Relaxed structures: Ba3Pt on amorphous HfO2

The learned potential PET-MAD made the oxide and the electrode by melting and quenching. DFT then relaxed the atoms toward forces of 0.1 eV/Å.

A periodic stack of oxide and electrode (Ba18Hf42O84Pt6), relaxed in r2SCAN:
150
Lattice="10.5 0 0 0 10.5 0 0 0 25.9744" pbc="T T T"
Hf 3.651 5.759 0.021
O 8.402 3.135 0.075
Hf 5.047 0.314 0.29
O 6.405 9.333 0.738
O 0.935 2.273 0.763
Hf 6.742 7.274 0.845
O 10.189 7.652 0.971
O 5.657 5.379 1.166
O 0.272 4.714 1.343
O 8.595 0.754 1.358
O 1.297 9.993 1.504
O 3.133 6.982 1.617
O 3.215 4.47 1.695
Hf 9.731 9.537 1.731
O 4.126 9.726 1.926
O 5.622 1.236 2.187
O 8.174 6.283 2.208
Hf 1.639 3.437 2.321
Hf 10.153 6.168 2.506
Hf 2.505 8.778 2.468
O 5.709 7.511 2.572
O 8.031 8.704 2.63
Hf 4.516 5.721 2.949
Hf 6.002 9.6 3.029
Hf 8.527 1.761 3.14
O 10.428 2.629 3.346
O 0.68 7.765 3.274
O 2.569 1.93 3.384
O 7.642 3.449 3.619
O 9.95 10.469 3.558
Hf 4.569 1.883 3.757
O 4.667 3.925 3.946
O 1.245 4.855 3.914
O 7.366 0.365 4.021
Hf 7.706 7.146 4.042
O 2.042 9.733 4.259
O 6.129 5.84 4.402
O 9.308 5.782 4.42
O 3.52 6.787 4.407
O 4.702 0.023 4.519
Hf 0.974 1.079 4.514
O 6.316 8.473 4.836
Hf 0.557 8.621 5.117
O 9.132 1.788 5.237
Hf 10.006 3.816 5.207
Hf 6.569 3.977 5.198
O 9.017 8.339 5.337
O 5.711 2.186 5.538
Hf 8.553 10.369 5.588
Hf 2.129 5.722 5.686
O 1.091 2.553 5.785
Hf 5.064 7.188 5.936
O 0.148 10.327 6.079
O 8.264 4.024 6.358
O 1.372 7.415 6.395
Hf 5.21 0.246 6.56
O 0.553 4.855 6.62
O 3.746 5.787 6.836
O 7.213 0.07 7.025
O 4.636 8.799 6.958
Ba 9.151 6.347 7.517
Ba 1.783 2.462 8.175
Ba 7.68 2.304 8.449
Pt 4.589 1.132 8.89
Ba 2.768 8.653 8.855
Ba 4.88 4.983 9.124
Ba 6.603 9.122 9.617
Pt 4.925 7.205 11.206
Ba 3.435 1.063 11.963
Ba 7.408 5.33 12.712
Ba 2.893 5.655 12.838
Ba 0.014 8.506 13.73
Ba 5.527 8.815 13.97
Ba 0.12 1.853 14.729
Pt 2.583 10.302 14.721
Pt 8.018 6.955 15.158
Pt 2.76 7.546 15.31
Ba 3.895 2.106 16.333
Ba 0.584 5.613 16.729
Ba 5.268 6.276 17.153
Ba 8.398 8.614 17.584
Pt 0.636 1.47 17.775
Ba 2.384 9.383 17.821
Ba 8.358 2.856 18.291
O 4.967 1.535 18.838
O 8.053 0.323 19.122
O 5.998 8.82 19.09
O 10.208 4.637 19.198
O 7.585 6.555 19.448
Hf 1.146 3.206 19.718
O 4.725 6.606 19.698
Hf 6.192 0.15 19.761
O 3.054 4.054 19.787
Hf 9.927 0.141 19.963
O 9.907 2.129 20.364
Hf 9.222 5.932 20.384
O 1.32 9.813 20.444
Hf 4.309 2.443 20.493
O 2.405 1.77 20.681
Hf 6.243 7.535 20.657
O 9.414 8.641 20.678
O 5.383 4.183 20.879
O 6.506 1.775 21.024
Hf 3.82 5.551 21.106
O 4.479 0.301 21.274
Hf 0.907 7.968 21.31
O 8.44 4.167 21.357
O 2.03 6.289 21.531
O 6.756 9.542 21.587
O 0.795 3.6 21.843
Hf 2.569 0.146 21.865
O 9.547 0.373 22.061
Hf 6.758 3.512 22.145
O 7.721 7.023 22.115
O 10.159 6.279 22.182
O 4.858 7.041 22.303
O 2.748 8.699 22.267
Hf 9.694 2.429 22.406
Hf 8.676 9.012 22.642
O 3.225 4.307 22.716
Hf 6.114 0.548 22.941
O 4.931 2.3 22.887
Hf 1.253 5.119 23.098
O 0.225 8.718 23.05
O 7.758 2.073 23.259
O 2.144 1.176 23.538
O 9.642 4.12 23.697
Hf 8.567 5.955 23.721
O 6.825 4.654 23.764
Hf 3.902 8.088 23.826
O 7.643 10.183 24.001
Hf 3.415 2.835 24.138
O 4.839 9.945 24.163
O 2.596 6.584 24.439
O 8.805 7.859 24.363
O 10.216 1.78 24.514
O 1.778 3.917 24.779
O 0.07 5.982 24.768
Hf 0.331 7.999 25.002
O 2.097 9.158 25.042
Hf 8.399 1.083 25.286
O 4.589 4.04 25.253
O 6.317 1.634 25.425
O 5.017 7.185 25.406
Hf 1.402 0.579 25.483
Hf 10.371 3.707 25.584
O 7.724 5.849 25.649
O 10.002 9.98 25.637
Hf 6.622 4.133 25.709
O 3.351 1.348 25.784

A periodic stack of oxide and electrode (Ba18Hf42O84Pt6), relaxed in r2SCAN:
150
Lattice="10.5 0 0 0 10.5 0 0 0 25.4881" pbc="T T T"
Hf 7.501 0.536 0.068
Hf 5.207 3.343 0.243
O 6.424 9.364 0.234
O 9.151 8.231 0.268
O 4.437 1.393 0.384
O 7.075 2.375 0.662
O 0.828 6.026 0.805
Hf 2.32 7.579 0.873
O 3.595 9.193 1.003
O 9.045 0.238 1.295
O 3.833 3.393 1.689
O 6.734 7.078 1.668
O 2.191 0.99 1.837
O 9.668 3.423 1.838
Hf 0.134 1.531 1.936
O 6.008 4.428 1.859
Hf 5.285 8.537 1.859
O 3.873 6.726 1.965
Hf 9.646 8.769 2.174
O 1.224 8.393 2.353
O 5.602 10.441 2.474
Hf 4.074 1.449 2.565
Hf 7.494 3.267 2.617
Hf 0.028 5.132 2.551
O 9.278 6.765 2.58
O 1.979 4.758 2.954
Hf 4.033 4.948 2.987
O 7.957 8.954 3.207
O 0.013 10.429 3.284
O 6.062 2.123 3.429
O 8.512 1.647 3.62
Hf 7.375 6.779 3.648
O 8.225 4.775 3.824
Hf 7.059 0.195 3.949
O 0.68 2.365 3.855
O 5.608 8.202 3.914
O 3.367 0.166 4.162
O 3.613 2.829 4.157
Hf 1.662 9.475 4.151
O 5.673 5.489 4.253
O 0.261 5.183 4.662
O 0.293 7.929 4.692
Hf 1.823 3.64 5.002
Hf 9.938 1.259 5.083
O 2.88 8.094 5.094
O 3.202 5.266 5.211
O 8.261 7.154 5.377
O 5.811 0.165 5.475
O 8.547 10.283 5.57
Hf 4.678 8.777 5.672
Hf 3.994 1.476 5.805
Hf 1.485 6.606 5.792
O 0.685 10.268 5.795
Hf 9.008 4.957 5.868
O 9.42 2.93 6.105
Hf 5.18 5.1 6.13
Hf 9.589 8.514 6.204
O 2.206 2.16 6.345
O 4.931 3.073 6.684
O 7.132 4.855 6.715
O 5.203 7.132 6.685
O 3.822 10.219 6.886
O 0.939 7.869 7.269
Ba 7.295 2.06 7.534
Ba 1.781 10.206 8.279
Ba 6.88 6.709 8.728
Ba 0.267 6.259 9.162
Ba 3.899 3.4 9.536
Pt 7.128 3.097 10.284
Pt 2.728 1.195 11.348
Ba 10.196 1.475 11.482
Ba 5.965 0.662 11.81
Ba 2.516 8.698 12.541
Ba 6.553 4.793 12.687
Pt 4.197 2.848 13.014
Ba 2.068 4.843 13.372
Ba 9.213 7.53 13.953
Ba 2.826 0.963 14.945
Pt 0.487 9.556 15.107
Pt 2.06 7.388 15.462
Ba 9.17 1.752 15.669
Ba 5.231 3.573 16.304
Ba 5.22 7.646 16.317
Pt 7.748 5.586 16.529
Ba 0.884 4.936 17.26
Ba 8.787 8.534 17.761
Ba 2.162 8.675 18.333
O 9.11 1.721 18.363
O 6.805 10.089 18.59
Hf 7.16 1.635 18.72
O 4.98 2.439 18.832
O 1.497 3.084 18.96
Hf 7.691 5.189 19.025
Hf 2.997 1.764 19.166
O 4.654 7.901 19.301
O 3.743 10.433 19.405
O 1.022 0.623 19.637
O 9.868 4.731 19.622
O 5.506 5.13 19.628
O 2.189 6.138 19.699
O 7.619 7.103 19.686
Hf 10.366 2.409 19.868
O 7.421 3.322 19.891
O 10.423 7.937 19.866
Hf 5.447 9.685 19.945
Hf 4.023 6.365 20.413
O 6.276 1.093 20.735
Hf 5.369 3.337 20.678
Hf 0.36 6.107 20.751
Hf 0.239 9.762 20.95
O 3.523 2.454 21.033
O 9.29 1.039 21.158
O 1.973 8.767 21.205
Hf 7.721 7.499 21.618
O 0.831 2.632 21.719
O 6.13 8.909 21.719
O 4.115 4.739 21.801
O 8.996 5.859 21.889
O 9.066 8.997 21.899
Hf 7.618 1.425 22.289
O 1.441 5.289 22.274
O 3.957 7.314 22.268
O 6.485 3.162 22.428
O 6.437 6.041 22.357
Hf 2.533 3.429 22.614
O 0.661 10.235 22.909
Hf 7.845 4.628 23.124
Hf 2.313 8.366 23.107
O 8.879 2.89 23.162
O 0.363 7.454 23.202
Hf 0.166 1.799 23.536
Hf 4.68 5.812 23.575
O 6.439 0.513 23.691
O 2.404 1.692 23.692
O 7.719 8.133 23.726
Hf 5.628 9.144 23.715
O 3.717 9.701 23.787
Hf 9.729 9.006 23.916
O 8.904 0.471 24.016
O 0.865 3.704 24.157
O 3.928 4.054 24.28
Hf 0.594 5.63 24.286
O 2.652 6.656 24.449
O 8.98 5.605 24.599
O 6.433 4.959 24.674
O 5.43 7.338 24.718
O 1.435 9.042 25.038
Hf 2.62 0.436 25.297
Hf 7.46 6.892 25.326
O 0.622 1.248 25.457

A periodic stack of oxide and electrode (Ba18Hf42O84Pt6), relaxed in r2SCAN:
150
Lattice="10.5 0 0 0 10.5 0 0 0 26.3304" pbc="T T T"
Hf 3.072 9.82 0.012
O 6.694 0.171 0.105
Hf 3.954 2.926 0.097
Hf 8.514 6.417 0.119
O 1.527 0.697 0.173
Hf 0.8 3.942 0.163
O 10.288 5.619 0.768
O 2.46 5.937 0.836
Hf 6.185 8.588 0.822
O 9.62 8.148 0.906
O 4.693 4.713 1.207
O 7.746 4.712 1.222
Hf 1.03 7.382 1.238
O 8.217 1.721 1.422
O 2.43 3.441 1.385
Hf 10.405 0.98 1.46
O 4.612 9.897 1.45
O 2.227 9.013 1.742
O 4.72 2.013 1.779
O 10.313 3.014 1.825
O 7.535 7.196 1.855
O 4.828 7.379 1.864
Hf 6.319 0.815 2.131
Hf 6.127 5.756 2.184
O 7.134 9.508 2.481
Hf 8.47 3.475 2.58
O 1.422 1.042 2.746
Hf 3.079 5.03 2.791
Hf 8.854 8.379 2.923
O 9.795 10.229 3.016
O 0.068 7.27 3.082
Hf 3.797 8.782 3.103
O 2.584 7.022 3.33
Hf 3.361 1.47 3.492
O 7.25 2.07 3.615
O 5.048 0.189 3.724
O 7.141 4.8 3.731
O 4.738 5.659 3.869
O 3.88 3.337 4.103
O 1.542 4.759 4.067
O 9.299 3.88 4.397
O 2.717 10.016 4.352
Hf 0.71 0.156 4.507
O 8.379 7.447 4.674
Hf 1.101 6.954 4.832
O 1.84 1.921 4.993
Hf 5.566 4.157 5.141
Hf 0.579 3.498 5.291
Hf 8.343 5.569 5.41
O 0.378 8.84 5.366
O 9.807 1.449 5.47
Hf 7.763 1.885 5.52
Hf 5.021 0.016 5.776
O 5.576 2.134 5.798
Hf 4.575 7.165 5.833
O 10.397 5.685 5.917
O 6.285 6.027 6.002
O 7.097 0.102 6.098
O 2.617 6.902 6.186
Hf 3.403 2.467 6.342
O 7.481 3.748 6.275
O 4.361 4.313 6.717
O 4.989 8.726 6.918
O 1.603 3.493 6.985
Ba 8.7 8.849 6.954
O 3.793 0.776 7.301
Ba 1.485 5.589 8.246
Ba 6.322 4.833 8.496
Ba 3.895 9.55 9.168
Ba 9.014 5.971 11.152
Ba 3.639 3.596 11.277
Pt 6.7 4.093 11.801
Pt 0.679 4.098 11.97
Ba 1.609 1.2 13.549
Ba 5.662 1.18 13.526
Ba 5.628 6.005 13.821
Ba 1.747 5.982 13.978
Ba 8.855 3.315 14.135
Pt 3.705 3.487 14.493
Ba 8.819 9.098 14.492
Pt 7.375 0.856 16.038
Pt 10.128 0.921 15.981
Pt 3.747 1.003 16.093
Ba 1.628 2.988 17.145
Ba 5.591 3.252 17.227
Ba 1.69 9.463 17.191
Ba 5.448 9.053 17.312
Ba 9.165 6.313 17.985
Ba 8.593 0.356 18.858
O 1.019 6.635 19.574
O 4.589 4.164 19.683
O 4.09 7.716 19.732
O 1.478 2.944 19.942
O 1.025 10.081 19.909
O 6.801 6.214 19.961
O 9.541 4.678 20.082
O 9.239 8.353 20.286
O 6.368 9.419 20.3
O 6.951 2.62 20.488
Hf 1.049 4.803 20.578
Hf 4.618 5.982 20.647
Hf 0.74 8.183 20.723
Hf 7.726 4.611 20.884
O 3.89 0.829 21.048
Hf 1.04 1.278 20.967
Hf 4.894 2.744 21.118
Hf 7.485 7.882 21.1
Hf 4.426 9.247 21.069
O 9.584 1.349 21.218
O 2.869 5.4 21.534
O 2.47 8.713 21.867
O 5.756 4.591 22.016
O 5.43 7.504 21.96
O 8.265 6.159 22.134
Hf 7.82 1.719 22.23
O 0.618 4.344 22.43
O 0.455 7.114 22.444
O 3.594 3.011 22.674
O 1.624 1.369 22.848
O 5.839 1.758 22.753
O 8.122 3.584 22.767
O 7.656 8.745 22.979
O 4.825 9.749 23.051
Hf 3.815 1.025 23.415
Hf 9.764 5.641 23.49
Hf 2.494 4.581 23.588
O 0.156 9.676 23.657
Hf 1.735 8.176 23.756
O 8.305 0.716 23.91
Hf 5.876 8.2 23.884
Hf 6.43 4.451 24.045
O 2.973 6.541 24.116
O 5.72 6.295 24.341
O 2.552 10.087 24.32
Hf 8.966 9.166 24.597
Hf 0.73 0.973 24.668
O 9.707 7.28 24.713
O 0.814 5.063 24.75
O 8.202 5.196 24.798
O 4.288 4.405 24.968
O 2.166 2.95 25.108
O 4.142 1.151 25.426
O 6.513 2.949 25.377
O 7.342 8.19 25.498
O 10.034 2.479 25.574
O 4.623 8.367 25.62
Hf 7.913 1.591 25.718
O 1.736 8.264 25.798
O 9.589 0.054 25.989
Hf 4.24 6.26 26.005

A periodic stack of oxide and electrode (Ba18Hf42O84Pt6), relaxed in r2SCAN:
150
Lattice="10.5 0 0 0 10.5 0 0 0 26.0027" pbc="T T T"
O 8.934 8.27 0.144
Hf 5.316 4.448 0.32
Hf 3.215 7.075 0.424
O 4.617 0.445 0.476
O 1.315 1.587 0.572
Hf 7.18 7.111 0.736
Hf 3.242 1.934 1.074
O 7.13 10.174 1.088
O 8.779 2.761 1.174
O 8.977 6.097 1.246
O 1.371 6.567 1.325
O 5.303 7.74 1.261
O 3.861 5.469 1.631
O 0.599 9.61 1.599
Hf 6.969 1.747 1.715
O 3.043 8.754 1.738
O 6.551 5.298 1.817
O 4.998 2.919 1.967
Hf 9.094 9.45 1.992
Hf 4.945 9.595 2.023
Hf 8.705 4.487 2.34
O 2.413 3.089 2.707
O 7.789 7.973 2.663
O 3.293 0.614 2.807
O 0.128 4.24 2.833
Hf 2.068 5.281 2.884
O 8.622 0.584 2.958
O 5.859 0.748 3.171
O 7.386 3.052 3.177
Hf 1.815 9.773 3.219
Hf 5.178 5.233 3.481
O 4.987 8.94 3.94
O 10.162 8.999 3.873
Hf 4.072 2.538 4.024
O 3.537 6.268 4.128
O 0.907 0.848 4.184
O 8.17 5.269 4.165
Hf 0.836 2.965 4.279
O 1.047 6.486 4.404
Hf 7.669 7.268 4.542
Hf 9.33 0.304 4.871
O 9.483 2.373 4.922
O 5.585 3.756 4.961
O 2.319 8.854 5.074
O 7.713 9.275 5.146
Hf 5.909 10.439 5.085
Hf 7.631 3.183 5.171
O 5.906 6.612 5.152
O 2.605 3.067 5.44
Hf 4.172 7.813 5.492
O 4.502 1.234 5.562
Hf 0.443 8.004 5.596
O 7.438 1.22 5.791
Hf 2.127 5.178 5.799
O 0.341 4.211 6.032
O 9.02 7.095 6.083
O 10.209 9.818 6.457
O 5.195 9.178 6.576
O 7.951 4.307 6.816
O 3.582 6.411 6.825
Hf 9.611 5.388 7.016
O 0.868 6.624 7.068
Ba 2.588 0.967 7.218
Ba 5.466 4.808 7.533
Ba 7.856 9.6 7.885
Pt 2.8 3.4 9.166
Ba 2.239 6.347 9.211
Pt 7.659 0.743 10.803
Pt 2.422 1.073 10.782
Ba 10.294 3.108 10.815
Ba 4.966 3.05 11.193
Ba 10.373 9.458 11.314
Ba 4.922 9.49 11.411
Ba 7.815 1.392 13.783
Ba 2.034 1.327 13.9
Pt 10.197 3.481 13.939
Ba 8.038 5.837 13.954
Ba 1.919 5.742 14.273
Ba 9.698 9.125 16.325
Pt 8.206 6.14 16.967
Pt 0.354 6.478 16.978
Ba 9.949 3.454 17.164
Ba 6.043 4.185 17.774
Ba 2.483 8.41 17.782
Ba 3.121 1.929 18.248
Ba 6.381 7.996 18.39
O 8.771 1.309 18.522
O 0.07 9.038 19.046
Hf 10.393 0.535 19.442
O 0.832 2.537 19.388
O 5.456 2.037 19.76
O 7.648 3.627 19.896
Hf 10.428 7.115 19.894
O 3.962 7.965 19.92
Hf 7.408 1.651 20.039
O 5.768 5.698 20.031
O 1.78 5.97 19.968
O 8.319 7.416 20.329
O 3.372 3.943 20.389
O 6.22 9.684 20.427
O 3.279 0.65 20.603
Hf 3.807 5.996 20.55
O 8.727 0.005 20.733
Hf 1.139 4.017 20.744
O 9.811 5.22 20.714
Hf 7.693 5.374 20.968
Hf 4.286 9.496 21.212
O 0.611 0.584 21.364
Hf 4.343 2.42 21.447
O 0.483 7.809 21.607
Hf 7.484 8.752 21.696
O 7.391 1.697 22.067
O 2.506 2.663 22.379
O 6.884 6.844 22.368
Hf 9.447 0.954 22.47
O 3.749 6.431 22.489
O 2.66 9.109 22.465
O 1.422 5.131 22.554
Hf 2.144 0.617 22.701
O 4.358 0.721 22.768
O 7.979 4.388 22.767
O 5.519 8.907 22.79
O 5.178 3.461 22.963
Hf 1.574 7.294 23.146
O 8.533 9.675 23.193
Hf 9.991 4.49 23.377
Hf 6.929 2.768 23.743
O 10.118 6.504 23.779
O 0.417 0.553 23.871
Hf 5.477 6.971 23.881
Hf 2.76 4.277 24.018
O 9.003 2.375 24.052
O 1.075 3.315 24.428
O 6.525 0.712 24.451
Hf 4.716 10.121 24.481
O 2.759 0.233 24.729
O 3.975 8.188 24.846
O 4.291 5.579 24.941
O 1.929 5.966 24.938
O 1.089 8.294 24.983
O 6.549 8.405 25.044
Hf 7.896 9.886 25.11
O 6.649 5.831 25.264
O 9.827 4.573 25.463
O 3.615 3.255 25.628
Hf 1.001 10.17 25.641
Hf 10.162 2.506 25.736
O 6.544 2.946 25.791
Hf 10.425 6.544 25.825
O 9.501 0.355 26

A periodic stack of oxide and electrode (Ba18Hf42O84Pt6), relaxed in r2SCAN:
150
Lattice="10.5 0 0 0 10.5 0 0 0 25.3488" pbc="T T T"
Hf 6.1 3.656 0.057
Hf 4.755 9.82 0.06
Hf 2.317 4.495 0.152
Hf 1.475 0.973 0.385
O 8.127 4.904 0.629
Hf 0.12 8.134 0.703
Hf 7.952 0.832 0.76
O 9.954 1.645 0.753
O 5.981 1.799 0.966
O 1.361 9.648 1.242
O 0.334 4.166 1.454
O 9.104 9.482 1.458
O 6.517 9.908 1.494
O 1.638 7.18 1.673
O 7.11 6.967 1.78
O 4.125 8.965 1.797
O 5.9 4.28 2.009
O 2.664 4.91 2.018
O 1.611 1.803 2.216
O 8.108 2.484 2.241
O 9.781 6.893 2.225
Hf 10.133 2.625 2.741
Hf 7.665 5.076 2.695
Hf 8.389 8.226 2.88
Hf 2.456 8.631 2.885
O 4.274 0.945 2.993
Hf 5.815 2.467 3.003
Hf 1.023 5.566 3.005
Hf 5.492 9.852 3.248
O 9.457 4.453 3.513
Hf 2.62 1.817 3.963
O 1.762 10.231 3.975
O 6.675 0.963 4.078
O 1.384 3.517 4.069
O 9.665 1.386 4.242
O 7.932 6.432 4.216
O 1.81 7.18 4.201
O 4.315 2.99 4.349
O 4.138 8.736 4.314
O 6.924 8.799 4.273
O 7.015 3.715 4.433
O 9.572 8.91 4.429
O 0.423 5.454 5.329
Hf 0.241 10.483 5.285
O 5.101 5.8 5.376
Hf 7.909 1.927 5.467
Hf 8.857 5.246 5.551
O 1.537 1.593 5.786
Hf 4.754 7.618 5.851
Hf 5.114 3.926 5.998
Hf 8.118 8.68 5.989
O 9.394 3.31 6.177
Hf 1.154 3.665 6.197
Hf 1.081 7.266 6.206
O 8.608 0.123 6.332
O 9.247 7.044 6.572
O 6.38 2.382 6.679
O 3.158 3.784 6.656
O 3.038 7.482 6.789
O 0.585 9.16 6.758
O 6.318 8.389 6.88
Ba 3.215 5.911 8.878
Ba 3.461 2.147 9.133
Ba 7.327 2.81 9.11
Ba 9.679 5.922 9.179
Ba 0.329 9.706 9.384
Ba 6.304 9.05 9.603
Pt 5.591 1.409 11.112
Pt 8.936 8.219 11.187
Ba 0.71 3.195 12.245
Ba 7.744 5.812 12.727
Ba 8.019 0.479 12.804
Pt 3.813 2.77 12.772
Ba 3.691 10.284 12.941
Ba 3.516 5.731 13.106
Ba 0.406 8.063 13.831
Pt 9.102 3.43 14.477
Pt 0.751 5.172 14.858
Ba 6.078 3.144 15.297
Ba 2.21 2.486 15.795
Pt 2.156 9.79 16.001
Ba 5.503 9.095 16.904
Ba 9.249 1.62 16.981
Ba 8.922 5.748 17.041
Ba 2.548 6.413 17.229
O 6.992 4.062 17.448
Hf 1.974 10.324 18.417
O 2.48 1.756 18.52
O 0.485 6.134 18.917
O 9.219 3.834 19.009
O 4.131 10.206 19.029
O 2.075 8.292 19.066
O 5.117 7.529 19.199
O 8.689 7.553 19.241
O 10.405 9.992 19.247
O 7.682 1.552 19.293
Hf 7.175 3.603 19.307
O 6.971 9.651 19.251
O 5.227 2.643 19.461
Hf 0.093 7.915 19.736
Hf 0.411 4.329 19.805
Hf 5.704 0.673 20.039
Hf 3.22 2.616 20.127
O 2.756 4.578 20.065
Hf 6.894 7.7 20.206
Hf 8.683 0.029 20.265
O 6.947 5.545 20.255
Hf 3.756 8.572 20.28
O 1.075 2.529 20.635
O 2.386 9.896 21.179
O 5.383 9.294 21.302
O 4.26 1.418 21.463
O 7.605 3.388 21.454
O 8.215 8.919 21.488
O 7.029 0.669 21.639
O 0.622 5.285 21.736
O 0.346 7.957 21.723
O 9.592 1.021 21.789
O 3.143 7.334 21.899
Hf 2.682 5.165 22.009
O 4.697 5.256 22.119
Hf 6.697 5.027 22.209
O 6.383 7.235 22.279
O 2.713 3.13 22.488
Hf 0.782 1.998 22.552
Hf 8.002 1.996 22.864
Hf 1.896 9.005 22.857
Hf 6.799 9.432 22.871
O 9.766 3.063 23.2
Hf 10.184 6.538 23.177
O 5.989 3.004 23.34
O 8.349 5.594 23.32
Hf 4.269 1.968 23.464
Hf 4.58 6.969 23.496
O 1.196 0.293 23.647
O 5.415 0.286 23.723
O 3.029 5.78 24.087
O 3.574 8.71 24.096
O 7.968 0.173 24.156
O 0.935 7.848 24.22
O 5.89 5.574 24.448
O 0.402 5.288 24.562
O 9.045 7.684 24.647
O 6.052 8.27 24.581
O 1.324 2.797 24.709
O 7.908 2.658 24.854
O 3.412 0.843 25.15
O 4.071 3.446 25.067
Hf 9.722 3.709 25.141
Hf 7.428 6.72 25.168

A periodic stack of oxide and electrode (Ba18Hf42O84Pt6), relaxed in r2SCAN:
150
Lattice="10.5 0 0 0 10.5 0 0 0 25.386" pbc="T T T"
Hf 6.777 3.084 0.444
O 4.527 3.569 0.364
O 0.932 5.641 0.542
Hf 6.092 0.019 0.825
Hf 6.388 6.859 0.803
O 8.858 3.737 0.938
O 4.29 6.098 0.908
O 1.983 8.334 1.033
O 4.818 8.805 1.034
O 7.591 8.987 0.95
O 2.425 0.647 1.205
Hf 0.372 3.533 1.304
O 10.139 8.042 1.441
O 8.293 6.378 1.567
Hf 0.619 9.995 1.57
O 5.629 1.778 1.734
O 2.461 3.203 1.758
O 0.228 1.761 2.177
O 6.356 4.353 2.172
Hf 4.256 4.4 2.38
Hf 1.248 6.891 2.44
O 10.466 4.879 2.832
Hf 8.384 8.329 2.757
O 9.345 10.095 2.764
O 7.862 2.291 2.934
Hf 8.308 4.308 2.923
O 6.341 7.519 2.855
O 6.346 10.131 2.893
Hf 2.566 1.488 3.166
Hf 4.683 8.879 3.153
O 2.299 5.373 3.443
O 2.842 7.822 3.44
O 1.357 10.228 3.49
O 4.023 0.183 3.794
Hf 6.074 1.593 3.85
O 4.15 2.818 3.752
O 4.875 5.677 3.83
Hf 9.593 1.337 3.925
O 10.437 7.538 3.939
O 8.072 5.816 4.238
O 1.359 2.313 4.545
O 9.479 3.331 4.51
Hf 0.911 4.232 4.667
O 7.897 8.376 4.837
O 7.827 0.923 5.018
Hf 3.318 6.431 5.05
Hf 6.346 6.661 4.984
O 4.889 8.216 5.1
O 6.223 3.2 5.309
Hf 1.084 9.177 5.296
O 10.169 0.227 5.557
Hf 9.334 6.826 5.684
O 2.655 4.566 5.82
O 1.866 7.358 6.012
O 10.413 5.208 6.151
Hf 8.31 9.928 6.234
O 2.538 10.046 6.177
Hf 4.699 10.201 6.158
Hf 4.492 3.578 6.279
O 4.936 5.834 6.312
O 9.892 8.495 6.602
O 4.34 1.569 6.672
O 7.607 6.419 6.66
Ba 8.269 3.507 6.789
O 6.447 9.877 7.088
Ba 1.98 1.171 8.148
Ba 1.703 5.782 8.242
Ba 5.995 6.268 8.767
Pt 4.168 3.663 8.86
Ba 6.082 1.024 9.215
Ba 9.794 3.786 11.786
Ba 3.75 3.724 11.905
Ba 3.702 8.176 13.023
Ba 10.129 9.524 13.443
Ba 6.819 1.856 13.833
Ba 7.124 5.71 14.599
Pt 9.286 3.511 14.717
Pt 4.633 3.928 14.756
Pt 1.989 8.759 15.351
Pt 9.062 0.844 15.59
Ba 3.079 1.267 15.589
Ba 0.823 5.739 15.76
Pt 0.649 2.5 16.569
Ba 6.711 9.487 16.594
Ba 4.351 4.382 17.778
Ba 10.294 9.522 17.782
Ba 8.466 2.971 17.89
O 10.316 6.734 18.278
Ba 3.393 8.665 18.346
O 3.708 1.825 18.419
O 7.835 8.325 18.559
Hf 8.376 6.418 18.776
O 6.855 4.846 18.866
Hf 1.627 2.053 18.952
O 5.623 9.918 19.192
O 1.984 4.028 19.466
O 10.205 1.673 19.602
Hf 1.014 5.896 19.752
Hf 4.924 1.185 19.874
O 9.589 5.045 20.031
Hf 7.063 9 20.363
O 9.093 9.747 20.394
O 4.885 3.412 20.504
O 7.154 6.778 20.523
O 2.988 5.999 20.722
Hf 6.542 4.585 20.797
O 2.85 8.778 20.859
O 2.341 2.019 21.05
O 7.957 3.118 20.958
Hf 8.932 1.25 21.089
O 0.415 7.26 21.103
O 6.949 0.563 21.244
Hf 3.039 3.873 21.287
O 5.488 8.253 21.637
Hf 2.785 0.065 21.844
Hf 9.477 4.395 21.927
Hf 10.079 8.758 21.933
O 4.583 0.977 22.008
O 1.111 4.655 21.96
Hf 3.7 7.429 21.997
O 0.72 10.419 22.101
O 5.165 5.541 22.237
O 8.089 8.479 22.322
O 9.968 2.524 22.447
O 7.754 5.258 22.414
Hf 6.785 7.012 22.753
O 8.946 0.319 23.007
Hf 6.14 1.062 23.222
O 3.2 3.729 23.445
O 3.187 8.909 23.432
O 2.275 1.043 23.724
Hf 0.288 1.197 23.71
O 6.15 3.014 23.781
O 9.976 5.304 23.8
Hf 1.46 4.858 23.93
O 2.89 6.3 23.86
O 10.099 8.198 23.984
O 6.47 9.734 24.071
Hf 4.784 4.966 24.246
O 5.278 7.129 24.249
Hf 8.412 9.476 24.446
O 7.798 7.307 24.567
O 4.729 0.877 24.821
O 0.988 2.991 24.818
O 6.599 5.105 25.121
Hf 3.462 7.939 25.132
O 7.47 1.203 25.246
O 10.158 0.105 25.285
Hf 3.172 2.002 25.259
Hf 9.587 6.657 25.28
